Relaxed structures: Pm-3m Ca3SnO(110) on P3221 SiO2(10-11)

2 cells of Ca3SnO(110) on 2 of SiO2(10-11), with [001] along [1-210]; the film is strained by +1.4% and +0.6% in the plane and −0.3% along its normal. The learned potential PET-MAD placed the film on the substrate, for up to three pairs of terminations. DFT then relaxed up to 6 Å on each side of the interface, with the rest of the substrate held and the rest of the film rigid, and the same atoms of each slab alone.

The interface (42 Ca, 86 O, 36 Si and 14 Sn atoms), relaxed in r2SCAN+rVV10:
178
Lattice="4.874 0 0 0 13.6808 0 0 0 56" pbc="T T F"
O 3.217 0.142 6.697
O 0.78 6.982 6.697
O 3.179 5.485 6.844
O 0.743 12.325 6.844
Si 2.142 6.693 7.308
Si 4.579 13.533 7.308
O 1.702 3.316 7.429
O 4.139 10.157 7.429
Si 2.88 4.304 7.887
Si 0.443 11.144 7.887
O 0.51 1.047 8.042
O 2.947 7.887 8.042
Si 0.67 2.579 8.435
Si 3.107 9.419 8.435
O 4.133 3.442 8.451
O 1.696 10.282 8.451
O 1.983 5.482 8.886
O 4.42 12.323 8.886
O 1.455 2.608 9.884
O 3.892 9.449 9.884
O 3.413 0.697 10.255
Si 1.172 5.924 10.276
O 0.976 7.538 10.255
Si 3.609 12.764 10.276
O 4.59 5.261 10.477
O 2.153 12.101 10.477
Si 2.519 1.904 10.894
Si 0.082 8.745 10.894
O 3.544 3.045 11.473
O 2.13 5.372 11.452
O 1.107 9.886 11.473
O 4.567 12.213 11.452
Si 3.569 4.657 11.6
Si 1.132 11.497 11.6
O 1.675 1.264 12.11
O 4.112 8.105 12.11
O 4.112 5.041 13.068
O 1.675 11.881 13.068
Si 1.132 1.648 13.578
Si 3.569 8.488 13.578
O 1.107 3.26 13.705
O 3.544 10.1 13.705
O 4.529 1.033 13.773
O 2.092 7.874 13.773
Si 0.173 4.455 14.25
Si 2.61 11.295 14.25
O 2.092 1.036 14.726
O 4.529 7.876 14.726
O 1.107 5.65 14.795
O 3.544 12.49 14.795
Si 3.569 0.421 14.921
Si 1.132 7.262 14.921
O 4.112 3.869 15.431
O 1.675 10.709 15.431
O 4.112 0.805 16.39
O 1.675 7.645 16.39
Si 3.569 4.253 16.9
Si 1.132 11.093 16.9
O 3.544 5.864 17.026
O 1.107 12.705 17.026
O 2.092 3.638 17.095
O 4.529 10.478 17.095
Si 0.173 0.219 17.571
Si 2.61 7.059 17.571
O 4.529 3.641 18.048
O 2.092 10.481 18.048
O 1.107 1.414 18.116
O 3.544 8.255 18.116
Si 1.132 3.026 18.243
Si 3.569 9.866 18.243
O 1.675 6.474 18.753
O 4.112 13.314 18.753
O 1.675 3.41 19.711
O 4.112 10.25 19.711
Si 1.1 6.778 20.219
Si 3.554 13.641 20.239
O 1.034 8.386 20.34
O 4.521 6.083 20.363
O 2.104 12.953 20.378
O 3.392 1.549 20.522
Si 0.153 9.61 20.88
Si 2.465 2.795 20.977
O 2.086 6.201 21.361
O 1.128 10.761 21.436
O 4.554 13.015 21.352
Si 1.149 12.37 21.54
O 3.431 3.951 21.572
Si 3.557 5.575 21.566
O 1.329 2.332 22.051
O 4.099 9.068 22.079
O 4.212 6.072 22.948
O 1.721 12.719 23
Si 0.813 2.591 23.556
Si 3.762 9.35 23.621
O 3.625 10.978 23.861
O 4.179 2.198 24.021
O 0.946 4.17 23.96
O 2.446 8.521 23.96
Si 2.626 12.243 24.249
Si 4.857 5.49 24.313
O 1.707 1.731 24.594
O 0.078 8.979 24.671
O 3.598 13.475 24.677
O 1.045 6.553 24.949
Si 3.224 1.348 25.116
Si 1.44 8.126 25.207
O 3.796 4.994 25.377
O 1.836 11.81 25.551
Ca 4.821 10.832 26.096
Ca 0.319 3.424 26.339
Ca 2.734 5.481 27.288
Sn 2.374 8.813 27.581
Sn 2.837 1.937 27.71
Ca 2.418 12.281 27.703
O 0.378 5.127 27.845
O 4.834 12.085 27.925
Ca 0.196 6.945 29.179
Ca 0.108 0.162 29.308
Ca 0.038 10.42 29.417
Ca 0.226 3.667 29.496
O 0.09 8.633 31.028
Ca 2.543 8.585 31.037
O 0.182 1.805 31.078
Ca 2.601 1.788 31.097
Sn 2.626 5.231 31.072
Sn 2.527 12.068 31.081
Ca 0.136 0.075 32.745
Ca 0.136 3.495 32.745
Ca 0.136 6.915 32.745
Ca 0.136 10.335 32.745
Sn 2.573 1.785 34.439
O 0.136 5.205 34.439
Ca 2.573 5.205 34.439
Sn 2.573 8.625 34.439
O 0.136 12.046 34.439
Ca 2.573 12.046 34.439
Ca 0.136 0.075 36.134
Ca 0.136 3.495 36.134
Ca 0.136 6.915 36.134
Ca 0.136 10.335 36.134
O 0.136 1.785 37.829
Ca 2.573 1.785 37.829
Sn 2.573 5.205 37.829
O 0.136 8.625 37.829
Ca 2.573 8.625 37.829
Sn 2.573 12.046 37.829
Ca 0.136 0.075 39.523
Ca 0.136 3.495 39.523
Ca 0.136 6.915 39.523
Ca 0.136 10.335 39.523
Sn 2.573 1.785 41.218
O 0.136 5.205 41.218
Ca 2.573 5.205 41.218
Sn 2.573 8.625 41.218
O 0.136 12.046 41.218
Ca 2.573 12.046 41.218
Ca 0.136 0.075 42.913
Ca 0.136 3.495 42.913
Ca 0.136 6.915 42.913
Ca 0.136 10.335 42.913
Ca 2.572 1.746 44.593
O 0.133 1.779 44.563
Sn 2.57 5.237 44.577
O 0.133 8.62 44.563
Ca 2.572 8.586 44.593
Sn 2.57 12.078 44.577
Ca 0.135 3.572 46.141
Ca 0.135 10.413 46.141
Ca 0.137 0.16 46.504
Ca 0.137 7 46.504
Sn 2.571 1.858 47.924
Sn 2.571 8.698 47.924
O 0.128 4.992 47.964
Ca 2.572 5.277 47.99
O 0.128 11.832 47.964
Ca 2.572 12.118 47.99
Ca 0.132 3.153 49.311
Ca 0.132 9.993 49.311

The strained slab of Pm-3m Ca3SnO(110) alone (42 Ca, 14 O and 14 Sn atoms), relaxed in r2SCAN+rVV10:
70
Lattice="4.874 0 0 0 13.6808 0 0 0 36" pbc="T T F"
Ca 0.071 3.201 6.527
Ca 0.071 10.042 6.527
Sn 2.508 1.893 7.902
O 0.071 5.029 7.883
Ca 2.509 5.312 7.86
Sn 2.508 8.734 7.902
O 0.071 11.87 7.884
Ca 2.509 12.153 7.861
Ca 0.072 0.188 9.33
Ca 0.072 7.029 9.331
Ca 0.072 3.618 9.687
Ca 0.072 10.458 9.687
Ca 2.51 1.799 11.24
Sn 2.509 5.293 11.23
Ca 2.51 8.64 11.24
Sn 2.509 12.133 11.23
O 0.072 1.831 11.254
O 0.072 8.672 11.254
Ca 0.073 0.12 12.917
Ca 0.073 3.54 12.917
Ca 0.073 6.96 12.917
Ca 0.073 10.38 12.917
Sn 2.51 1.83 14.611
O 0.073 5.25 14.611
Ca 2.51 5.25 14.611
Sn 2.51 8.67 14.611
O 0.073 12.09 14.611
Ca 2.51 12.09 14.611
Ca 0.073 0.12 16.306
Ca 0.073 3.54 16.306
Ca 0.073 6.96 16.306
Ca 0.073 10.38 16.306
O 0.073 1.83 18.001
Ca 2.51 1.83 18.001
Sn 2.51 5.25 18.001
O 0.073 8.67 18.001
Ca 2.51 8.67 18.001
Sn 2.51 12.09 18.001
Ca 0.073 0.12 19.696
Ca 0.073 3.54 19.696
Ca 0.073 6.96 19.696
Ca 0.073 10.38 19.696
Sn 2.51 1.83 21.39
O 0.073 5.25 21.39
Ca 2.51 5.25 21.39
Sn 2.51 8.67 21.39
O 0.073 12.09 21.39
Ca 2.51 12.09 21.39
Ca 0.073 0.12 23.085
Ca 0.073 3.54 23.085
Ca 0.073 6.96 23.085
Ca 0.073 10.38 23.085
O 0.07 1.824 24.735
Sn 2.507 5.282 24.749
O 0.07 8.665 24.735
Sn 2.507 12.123 24.749
Ca 2.509 1.791 24.765
Ca 2.509 8.631 24.765
Ca 0.072 3.617 26.313
Ca 0.072 10.457 26.313
Ca 0.074 0.205 26.676
Ca 0.074 7.045 26.676
Sn 2.508 1.903 28.096
O 0.065 5.037 28.136
Sn 2.508 8.743 28.096
O 0.065 11.877 28.136
Ca 2.509 5.322 28.162
Ca 2.509 12.163 28.162
Ca 0.069 3.198 29.484
Ca 0.069 10.038 29.484

The interface (42 Ca, 86 O, 36 Si and 14 Sn atoms), relaxed in r2SCAN+rVV10:
178
Lattice="4.874 0 0 0 13.6808 0 0 0 57.6" pbc="T T F"
O 4.256 2.595 6.896
O 1.819 9.435 6.896
Si 3.633 3.105 8.189
Si 1.196 9.945 8.189
O 3.651 4.836 8.388
O 1.214 11.677 8.388
O 2.072 2.795 8.577
O 4.509 9.635 8.577
O 1.151 0.482 9.447
Si 3.029 5.871 9.351
O 3.588 7.322 9.447
Si 0.592 12.712 9.351
Si 1.095 2.146 9.638
O 4.458 2.668 9.585
Si 3.532 8.986 9.638
O 2.021 9.509 9.585
O 1.733 5.514 10.194
O 4.17 12.354 10.194
O 1.631 2.411 11.146
O 4.068 9.251 11.146
Si 1.123 5.906 11.668
Si 3.56 12.747 11.668
O 3.544 0.659 11.771
O 4.487 5.304 11.763
O 1.107 7.499 11.771
O 2.05 12.145 11.763
Si 2.595 1.862 12.297
Si 0.158 8.702 12.297
O 3.544 3.045 12.842
O 2.075 5.252 12.783
O 1.107 9.886 12.842
O 4.512 12.092 12.783
Si 3.569 4.657 12.969
Si 1.132 11.497 12.969
O 1.675 1.264 13.479
O 4.112 8.105 13.479
O 4.112 5.041 14.437
O 1.675 11.881 14.437
Si 1.132 1.648 14.947
Si 3.569 8.488 14.947
O 4.529 1.033 15.142
O 1.107 3.26 15.074
O 2.092 7.874 15.142
O 3.544 10.1 15.074
Si 0.173 4.455 15.619
Si 2.61 11.295 15.619
O 2.092 1.036 16.095
O 4.529 7.876 16.095
O 1.107 5.65 16.164
O 3.544 12.49 16.164
Si 3.569 0.421 16.29
Si 1.132 7.262 16.29
O 4.112 3.869 16.8
O 1.675 10.709 16.8
O 4.112 0.805 17.759
O 1.675 7.645 17.759
Si 3.569 4.253 18.269
Si 1.132 11.093 18.269
O 3.544 5.864 18.395
O 1.107 12.705 18.395
O 2.092 3.638 18.464
O 4.529 10.478 18.464
Si 0.173 0.219 18.94
Si 2.61 7.059 18.94
O 4.529 3.641 19.417
O 2.092 10.481 19.417
O 1.107 1.414 19.485
O 3.544 8.255 19.485
Si 1.132 3.026 19.612
Si 3.569 9.866 19.612
O 1.675 6.474 20.122
O 4.112 13.314 20.122
O 1.675 3.41 21.08
O 4.112 10.25 21.08
Si 1.049 6.782 21.572
Si 3.565 13.639 21.606
O 4.446 6.134 21.69
O 1.006 8.389 21.75
O 2.108 12.961 21.691
O 3.417 1.552 21.851
Si 2.499 2.79 22.324
Si 0.148 9.642 22.28
O 2.001 6.134 22.698
O 4.572 13.021 22.712
O 1.141 10.791 22.815
O 3.471 3.946 22.89
Si 3.5 5.571 22.887
Si 1.182 12.408 22.892
O 1.414 2.338 23.441
O 4.121 9.15 23.527
O 4.086 6.053 24.292
O 1.861 12.822 24.293
Si 0.779 2.458 24.911
O 4.267 1.609 25.02
Si 3.696 9.379 25.06
O 2.356 8.535 25.28
O 0.512 3.974 25.437
O 3.502 10.963 25.402
Si 2.212 12.048 25.727
Si 4.518 5.456 25.762
O 1.807 1.821 26.008
O 0.984 6.421 26.093
O 4.842 8.937 26.162
Si 3.3 1.208 26.273
Si 1.304 7.975 26.38
O 3.186 13.254 26.48
Ca 0.033 11.157 27.484
O 3.837 1.745 27.682
Ca 0.246 3.64 27.839
O 1.895 8.061 27.871
Ca 2.763 6.016 28.566
Ca 2.627 13.083 28.898
O 0.219 5.733 29.201
O 0.171 12.74 29.206
Sn 2.608 9.704 29.297
Sn 2.713 2.799 29.541
Ca 0.319 7.657 30.438
Ca 0.208 0.802 30.719
Ca 0.225 11.114 30.844
Ca 0.207 4.366 30.946
Sn 2.66 5.748 32.49
Ca 2.67 9.114 32.489
O 0.218 9.173 32.523
Sn 2.659 12.59 32.46
O 0.255 2.308 32.599
Ca 2.679 2.276 32.617
Ca 0.233 0.566 34.177
Ca 0.233 3.986 34.177
Ca 0.233 7.406 34.177
Ca 0.233 10.826 34.177
Sn 2.67 2.276 35.871
O 0.233 5.696 35.871
Ca 2.67 5.696 35.871
Sn 2.67 9.116 35.871
O 0.233 12.536 35.871
Ca 2.67 12.536 35.871
Ca 0.233 0.566 37.566
Ca 0.233 3.986 37.566
Ca 0.233 7.406 37.566
Ca 0.233 10.826 37.566
O 0.233 2.276 39.261
Ca 2.67 2.276 39.261
Sn 2.67 5.696 39.261
O 0.233 9.116 39.261
Ca 2.67 9.116 39.261
Sn 2.67 12.536 39.261
Ca 0.233 0.566 40.956
Ca 0.233 3.986 40.956
Ca 0.233 7.406 40.956
Ca 0.233 10.826 40.956
Sn 2.67 2.276 42.65
O 0.233 5.696 42.65
Ca 2.67 5.696 42.65
Sn 2.67 9.116 42.65
O 0.233 12.536 42.65
Ca 2.67 12.536 42.65
Ca 0.233 0.566 44.345
Ca 0.233 3.986 44.345
Ca 0.233 7.406 44.345
Ca 0.233 10.826 44.345
Ca 2.669 2.237 46.025
O 0.23 2.27 45.995
Sn 2.667 5.728 46.009
O 0.23 9.111 45.995
Ca 2.669 9.077 46.025
Sn 2.667 12.569 46.009
Ca 0.232 4.063 47.573
Ca 0.232 10.903 47.573
Ca 0.234 0.651 47.936
Ca 0.234 7.491 47.936
Sn 2.667 2.349 49.356
O 0.225 5.483 49.396
Ca 2.668 5.768 49.422
Sn 2.667 9.189 49.356
O 0.225 12.323 49.396
Ca 2.668 12.609 49.422
Ca 0.228 3.644 50.744
Ca 0.228 10.484 50.744
